Relaxed crystal structures

K2Ga(CO3)(PO4) (P21/m), relaxed in r2SCAN:
{"group": "P2_1/m", "cell": {"a": 5.364, "b": 6.685, "c": 9.697, "beta": 87.88}, "sites": [["K", "4f", 0.2561, 0.0306, 0.2291], ["Ga", "2e", 0.2145, 0.25, 0.633], ["C", "2e", 0.2608, 0.25, 0.8834], ["P", "2e", 0.7269, 0.25, 0.4373], ["O", "2e", 0.0425, 0.25, 0.8304], ["O", "2e", 0.3026, 0.25, 0.0081], ["O", "2e", 0.4416, 0.25, 0.4767], ["O", "2e", 0.4406, 0.25, 0.7865], ["O", "2e", 0.8794, 0.25, 0.5699], ["O", "4f", 0.2133, 0.5614, 0.6482]]}

KCO2N5 (P21/c), relaxed in r2SCAN:
{"group": "P2_1/c", "cell": {"a": 4.799, "b": 13.284, "c": 7.979, "beta": 96.53}, "sites": [["K", "4e", 0.159, 0.1351, 0.258], ["C", "4e", 0.4502, 0.6208, 0.7862], ["O", "4e", 0.2216, 0.1338, 0.8972], ["O", "4e", 0.3549, 0.5155, 0.3287], ["N", "4e", 0.1412, 0.6355, 0.948], ["N", "4e", 0.237, 0.7272, 0.9149], ["N", "4e", 0.2749, 0.5668, 0.8679], ["N", "4e", 0.3633, 0.0771, 0.8201], ["N", "4e", 0.4332, 0.7194, 0.8122]]}

LaCCl (C2/m), relaxed in r2SCAN:
{"group": "C2/m", "cell": {"a": 7.358, "b": 4.062, "c": 9.687, "beta": 94.72}, "sites": [["La", "4i", 0.1459, 0, 0.1628], ["C", "4i", 0.4286, 0, 0.0371], ["Cl", "4i", 0.1764, 0, 0.6584]]}

C4N4Te (P212121), relaxed in r2SCAN:
{"group": "P2_12_12_1", "cell": {"a": 7.396, "b": 7.71, "c": 11.301}, "sites": [["C", "4a", 0.0767, 0.1302, 0.1095], ["C", "4a", 0.0573, 0.7502, 0.1141], ["C", "4a", 0.2116, 0.8403, 0.1586], ["C", "4a", 0.2215, 1.0285, 0.1559], ["N", "4a", 0.0702, 0.1798, 0.4204], ["N", "4a", 0.0442, 0.7088, 0.4272], ["N", "4a", 0.1533, 0.2441, 0.7043], ["N", "4a", 0.134, 0.9002, 0.6996], ["Te", "4a", 0.0401, 0.5816, 0.7389]]}

CaC4O4 (I4/mcm), relaxed in r2SCAN:
{"group": "I4/mcm", "cell": {"a": 5.835, "c": 11.853}, "sites": [["Ca", "4a", 0, 0, 0.25], ["C", "16l", 0.0881, 0.5881, 0.0618], ["O", "16l", 0.1911, 0.6911, 0.1398]]}

CdC4O4 (I4/mcm), relaxed in r2SCAN:
{"group": "I4/mcm", "cell": {"a": 5.766, "c": 11.719}, "sites": [["Cd", "4a", 0, 0, 0.25], ["C", "16l", 0.0891, 0.5891, 0.0625], ["O", "16l", 0.1935, 0.6935, 0.1414]]}
